Relaxed surfaces of KBi7Hf12B16 (Pm)

Miller indices refer to the conventional cell with roughly a = 5.6 Å, b = 6.4 Å, c = 16.4 Å, beta = 96.5°. A slab's termination, or an adsorbate's site, needn't be the most stable one. Unless it was free, the lattice is the bulk crystal's, which may come from another functional.

A (011) slab (32 B, 14 Bi, 24 Hf and 2 K atoms), relaxed in r2SCAN+rVV10 with the first 31 atoms held:
72
Lattice="5.5533 0 0 1.888 17.5793 0 0 0 29.3682" pbc="T T F"
K 5.556 2.337 12.261
Hf 2.782 15.558 12.257
B 1.866 10.208 12.62
B 3.717 10.22 12.615
Bi 0.945 5.752 12.652
B 4.642 14 12.855
B 6.495 14.009 12.852
Hf 5.564 8.665 13.224
Hf 2.793 12.404 13.481
Hf 5.566 16.12 13.747
B 4.643 10.791 14.112
B 6.495 10.803 14.107
Bi 3.718 6.283 14.156
Bi 2.795 1.422 14.292
B 1.872 14.587 14.347
B 3.723 14.595 14.343
Hf 2.795 9.246 14.714
Hf 5.568 12.988 14.973
Hf 2.782 16.719 15.221
Bi 0.945 6.915 15.622
B 1.867 11.373 15.605
B 3.718 11.387 15.599
Bi 5.604 2.05 15.814
B 4.642 15.169 15.841
B 6.495 15.177 15.837
Hf 5.569 9.838 16.206
Hf 2.793 13.572 16.465
Hf 5.589 17.294 16.727
Bi 3.705 7.506 17.118
B 4.643 11.959 17.095
B 6.495 11.971 17.091
Hf 5.548 13.416 7.838
Bi 4.762 16.264 7.927
B 1.905 12.228 8.494
B 3.695 12.226 8.492
Hf 5.572 10.607 9.063
Hf 2.806 14.29 9.288
Bi 1.974 17.191 9.552
B 1.892 9.072 9.722
B 3.697 9.111 9.728
B 4.644 12.791 9.945
B 6.497 12.812 9.931
Hf 5.541 7.704 10.13
Hf 2.791 11.216 10.516
Hf 5.576 14.928 10.761
Bi 3.845 5.286 10.873
B 4.642 9.643 11.178
B 6.496 9.656 11.169
Bi 2.812 0.255 11.333
B 1.858 13.418 11.386
B 3.719 13.438 11.381
Hf 2.79 8.093 11.686
Hf 5.572 11.825 12.041
B 1.861 15.735 17.291
B 3.715 15.761 17.269
Bi 2.637 2.491 17.707
Hf 2.801 10.455 17.711
Hf 5.566 14.185 17.935
Hf 0.92 0.117 18.336
K 5.467 4.684 18.462
B 1.861 12.577 18.544
B 3.715 12.607 18.542
B 4.658 16.29 18.709
B 6.46 16.342 18.72
Bi 1.002 8.227 18.888
Hf 5.557 11.143 19.267
Hf 2.788 14.79 19.408
B 6.465 13.235 19.945
B 4.66 13.206 19.982
Bi 3.727 9.034 20.631
Hf 2.763 11.976 20.666
Bi 6.557 9.87 21.963

A (122) slab (80 B, 35 Bi, 60 Hf and 5 K atoms), relaxed in r2SCAN+rVV10 with the first 64 atoms held:
180
Lattice="12.8224 0 0 -1.5665 17.6109 0 0 0 28.4585" pbc="T T F"
K 4.835 13.516 12.148
B 0.012 1.905 12.526
B 3.223 1.891 12.517
B 6.423 1.906 12.525
B 9.625 1.902 12.527
Hf 0.013 7.334 12.689
Hf 3.219 7.34 12.695
Hf 6.429 7.34 12.689
Hf 9.627 7.341 12.69
Bi 1.628 10.006 12.746
Bi 8.005 15.007 12.707
Bi 11.205 14.96 12.747
Hf 1.597 0.03 12.788
Hf 4.834 0.02 12.777
Hf 8.028 0.041 12.78
Hf 11.235 0.027 12.76
Bi 4.823 10.004 12.762
Bi 11.226 10.009 12.75
Bi 8.028 10.058 12.774
Bi 1.638 14.979 12.778
B 1.616 5.459 12.94
B 4.822 5.458 12.939
B 8.027 5.459 12.94
B 11.232 5.46 12.941
B 0.012 5.105 13.796
B 3.219 5.105 13.794
B 6.423 5.105 13.795
B 9.629 5.105 13.795
Hf 1.615 3.163 14.02
Hf 4.819 3.166 14.021
Hf 8.026 3.167 14.021
Hf 11.231 3.166 14.022
B 0.013 1.229 14.246
B 3.218 1.233 14.247
B 9.63 1.232 14.249
B 6.418 1.228 14.25
K 0.025 12.492 14.728
B 1.613 0.883 15.105
B 4.814 0.879 15.106
B 8.025 0.882 15.106
B 11.235 0.868 15.096
Hf 1.618 6.317 15.268
Hf 4.816 6.318 15.27
Hf 8.025 6.311 15.268
Hf 11.231 6.316 15.275
Bi 0.012 8.981 15.342
Bi 6.416 8.986 15.33
Bi 9.64 8.983 15.326
Bi 6.395 13.936 15.326
Bi 3.195 13.984 15.287
Hf 4.859 16.614 15.34
Bi 3.218 9.034 15.354
Bi 9.65 13.956 15.358
Hf 1.651 16.628 15.359
Hf 8.043 16.617 15.367
Hf 11.28 16.608 15.356
B 0.012 4.435 15.519
B 3.217 4.435 15.519
B 6.422 4.437 15.52
B 9.628 4.435 15.519
B 1.612 4.082 16.374
B 4.818 4.082 16.375
B 8.024 4.082 16.375
B 11.231 4.081 16.374
B 1.616 7.16 8.13
B 8.027 7.161 8.13
B 0.115 6.975 8.696
B 3.116 6.977 8.694
B 6.527 6.972 8.691
B 9.527 6.974 8.694
Hf 4.821 5.147 8.948
Hf 11.232 5.15 8.942
Hf 1.617 5.042 8.976
Hf 8.026 5.041 8.975
B 0.004 3.305 9.276
B 3.225 3.295 9.273
B 6.417 3.299 9.271
B 9.639 3.307 9.273
K 9.692 14.433 9.371
Bi 6.42 10.907 9.798
Bi 9.64 10.873 9.819
Bi -0.019 16.203 9.813
Bi 6.54 16.195 9.85
B 4.823 2.882 9.915
B 11.231 2.892 9.928
Bi -0.014 10.925 9.889
Bi 3.25 10.917 9.901
Bi 3.287 16.077 9.925
B 1.614 2.878 9.968
B 8.03 2.876 9.961
Hf 4.822 8.223 9.959
Hf 11.234 8.224 9.953
Hf 1.615 8.299 10.091
Hf 8.02 8.297 10.096
Hf 0.014 1.086 10.254
Hf 3.226 1.069 10.259
Hf 6.422 1.071 10.274
Hf 9.628 1.09 10.257
B 0.013 6.415 10.394
B 3.219 6.414 10.395
B 6.422 6.412 10.392
B 9.63 6.416 10.395
B 4.822 6.09 11.222
B 11.232 6.089 11.222
B 1.616 6.078 11.265
B 8.027 6.077 11.263
Hf 0.009 4.176 11.524
Hf 3.223 4.179 11.528
Hf 6.419 4.179 11.526
Hf 9.634 4.18 11.526
B 1.616 2.235 11.699
B 4.822 2.233 11.691
B 8.025 2.241 11.702
B 11.229 2.248 11.697
Hf 0.009 2.146 16.562
Hf 3.217 2.149 16.562
Hf 6.42 2.146 16.563
Hf 9.628 2.148 16.563
B 1.608 0.204 16.825
B 4.819 0.196 16.821
B 8.025 0.216 16.819
B 11.23 0.216 16.817
B 4.858 17.455 17.647
B 1.651 17.46 17.66
B 8.058 17.473 17.65
B 11.264 17.471 17.655
K 7.973 11.364 17.793
Hf 0.007 5.26 17.863
Hf 3.215 5.259 17.891
Hf 6.419 5.255 17.863
Hf 9.632 5.253 17.884
Hf 0.048 15.555 17.89
Hf 3.231 15.562 17.933
Hf 6.486 15.591 17.88
Hf 9.646 15.616 17.902
B 1.619 3.399 18.043
B 4.811 3.396 18.043
B 8.033 3.397 18.043
B 11.223 3.396 18.044
Bi 1.617 7.87 18.124
Bi 8.04 7.818 18.173
Bi 4.816 7.859 18.157
Bi 11.228 7.873 18.186
Bi 4.901 12.908 18.292
Bi 10.991 12.947 18.313
B 0.01 3.036 18.839
B 6.424 3.034 18.839
Bi 1.545 12.906 18.817
B 3.216 3.033 18.864
B 9.628 3.028 18.861
Hf 1.589 1.144 19.14
Hf 4.845 1.132 19.149
Hf 8.003 1.135 19.146
Hf 11.252 1.137 19.16
B 11.262 16.849 19.344
B 1.649 16.863 19.347
B 4.874 16.85 19.361
B 8.05 16.852 19.378
B 0.045 16.452 20.035
B 3.278 16.448 20.092
B 6.48 16.415 20.088
B 9.647 16.41 20.095
Hf 1.588 4.03 20.368
Hf 4.845 4.026 20.365
Hf 8.006 4.02 20.37
Hf 11.253 4.029 20.364
B 0.013 2.391 20.481
B 6.423 2.387 20.481
Hf 8.084 14.743 20.479
Hf 4.907 14.889 20.641
Hf 11.264 14.922 20.696
K 3.221 10.246 20.831
Bi 0.004 6.581 20.918
Bi 6.418 6.572 20.927
Hf 1.627 15.094 20.866
Bi 3.211 6.398 21.217
Bi 9.627 6.426 21.177
Bi 6.343 12.351 21.16
Bi 9.95 12.269 21.274
Bi 0.236 12.684 21.898

A (210) slab (80 B, 35 Bi, 60 Hf and 5 K atoms), relaxed in r2SCAN+rVV10 with the first 68 atoms held:
180
Lattice="13.9666 0 0 0.7507 16.4614 0 0 0 29.1909" pbc="T T F"
Bi 8.52 15.483 12.17
B 2.951 7.874 12.316
Hf 4.789 9.621 12.345
B 6.624 11.373 12.367
Bi 1.107 3.717 12.549
B 8.462 11.37 12.585
Hf 10.301 13.032 12.622
Hf 4.792 6.249 12.702
B 6.626 7.934 12.736
Bi 14.006 15.584 12.847
B 8.464 7.943 12.949
Hf 10.301 9.687 12.977
B 12.14 11.424 13.008
Bi 6.626 3.73 13.182
B 13.976 11.441 13.217
Hf 1.854 13.118 13.242
Hf 10.302 6.324 13.334
B 12.14 8.001 13.37
Bi 5.5 15.62 13.472
B 13.977 8.011 13.582
Hf 1.849 9.755 13.612
B 3.688 11.494 13.646
Bi 12.148 3.851 13.81
K 10.297 0.806 13.906
B 5.525 11.504 13.851
Hf 7.37 13.175 13.909
Hf 1.847 6.384 13.972
B 3.687 8.068 14.004
B 5.524 8.077 14.216
Hf 7.362 9.825 14.244
B 9.199 11.558 14.275
Bi 3.681 3.921 14.43
B 11.04 11.575 14.491
Hf 12.862 13.253 14.517
Hf 7.36 6.452 14.597
B 9.2 8.135 14.638
Bi 2.641 15.751 14.704
B 11.038 8.142 14.85
Hf 12.876 9.889 14.879
B 0.744 11.641 14.901
Bi 9.195 3.986 15.083
B 2.583 11.638 15.119
Hf 12.879 6.518 15.236
Hf 4.421 13.3 15.155
B 0.746 8.203 15.269
Bi 8.127 15.852 15.381
B 2.585 8.211 15.483
Hf 4.422 9.956 15.511
B 6.261 11.692 15.541
Bi 0.747 3.998 15.715
B 8.097 11.709 15.751
Hf 9.941 13.386 15.775
Hf 4.423 6.592 15.868
B 6.261 8.269 15.904
Bi 13.587 15.889 16.005
B 8.098 8.279 16.115
Hf 9.936 10.023 16.146
B 11.776 11.762 16.179
Bi 6.269 4.119 16.344
K 4.417 1.075 16.44
B 13.612 11.772 16.385
Hf 1.491 13.444 16.442
Hf 9.934 6.652 16.505
B 11.774 8.336 16.537
B 13.611 8.345 16.749
Hf 1.483 10.093 16.778
B 3.32 11.826 16.809
Bi 11.768 4.189 16.964
Bi 11.72 14.625 7.435
Bi 3.443 14.778 8.074
Hf 13.611 12.286 8.17
B 11.956 10.765 8.327
B 11.966 7.547 8.646
Hf 13.688 9.198 8.598
K 8.133 0.544 8.657
B 1.526 10.953 8.705
Hf 13.683 6.091 8.842
Hf 5.122 12.363 8.779
B 3.288 10.92 8.925
Bi 7.029 3.949 9.038
B 1.529 7.599 9.074
Bi 1.431 3.58 9.161
B 3.298 7.613 9.236
Hf 5.158 9.313 9.215
Bi 14.362 15.114 9.196
B 6.997 11.05 9.314
Hf 10.687 12.429 9.28
Hf 5.203 6.26 9.38
B 8.751 11.066 9.539
B 7.002 7.702 9.672
Hf 10.648 9.34 9.784
B 8.752 7.659 9.893
B 12.557 11.029 9.93
Hf 10.671 6.202 10.047
Hf 2.22 12.743 10.047
Bi 5.882 15.133 9.969
Bi 12.399 3.623 10.148
B 14.376 11.076 10.136
B 12.554 7.732 10.272
B 0.416 7.696 10.499
Hf 2.23 9.427 10.488
B 4.051 11.153 10.531
Bi 11.342 15.203 10.571
Bi 4.377 3.665 10.685
Hf 2.265 6.089 10.734
B 5.878 11.161 10.729
Hf 7.698 12.822 10.724
B 4.063 7.771 10.875
K 2.25 0.58 11.039
B 5.885 7.778 11.09
Hf 7.731 9.5 11.08
B 9.569 11.223 11.143
Bi 9.324 3.62 11.181
B 11.402 11.225 11.334
Hf 7.703 6.151 11.352
Hf 13.253 12.886 11.376
B 9.557 7.83 11.499
B 11.4 7.812 11.697
Hf 13.25 9.555 11.771
B 1.124 11.307 11.767
B 2.964 11.326 11.98
Hf 4.791 12.967 12.001
Hf 13.232 6.204 12.067
B 1.125 7.853 12.134
B 5.151 11.846 16.987
Hf 6.972 13.5 17.038
Hf 1.465 6.725 17.124
B 3.307 8.385 17.143
B 5.154 8.388 17.36
Hf 6.993 10.149 17.355
B 8.829 11.907 17.419
B 10.673 11.899 17.625
Bi 10.681 15.982 17.592
Hf 12.515 13.553 17.677
Hf 7.005 6.807 17.788
B 8.839 8.487 17.797
Bi 3.178 4.251 17.952
B 10.67 8.504 17.993
Hf 12.508 10.241 18.043
B 14.357 11.947 18.036
B 2.218 11.94 18.238
Hf 4.045 13.65 18.329
B 14.35 8.559 18.39
Hf 12.496 6.916 18.473
Bi 2.018 16.028 18.51
B 2.218 8.555 18.589
Hf 4.045 10.291 18.628
B 5.853 12.005 18.617
Bi 8.984 4.416 18.773
B 7.675 11.989 18.845
Bi 7.579 16.06 18.756
B 5.866 8.643 18.994
Hf 4.06 6.999 19.095
Hf 9.542 13.539 19.051
B 7.694 8.683 19.208
B 11.481 12.107 19.226
Hf 9.583 10.399 19.336
Bi 0.242 4.565 19.417
K 12.235 1.525 19.51
B 13.232 12.106 19.451
B 11.496 8.742 19.587
Hf 1.137 13.468 19.717
B 13.253 8.719 19.815
Hf 9.619 7.316 19.876
Hf 1.115 10.411 19.903
B 2.993 12.111 19.853
Bi 5.908 4.598 20.021
B 4.739 12.126 20.02
B 2.981 8.817 20.211
Bi 4.668 16.062 20.156
Hf 1.135 7.366 20.337
Hf 6.515 13.643 20.274
B 4.747 8.806 20.427
Hf 6.549 10.528 20.526
B 8.252 12.212 20.465
Bi 11.434 5.067 20.823
B 8.286 8.98 20.807
Hf 6.616 7.46 20.979
Bi 2.905 4.916 21.098
Bi 8.383 5.14 21.865
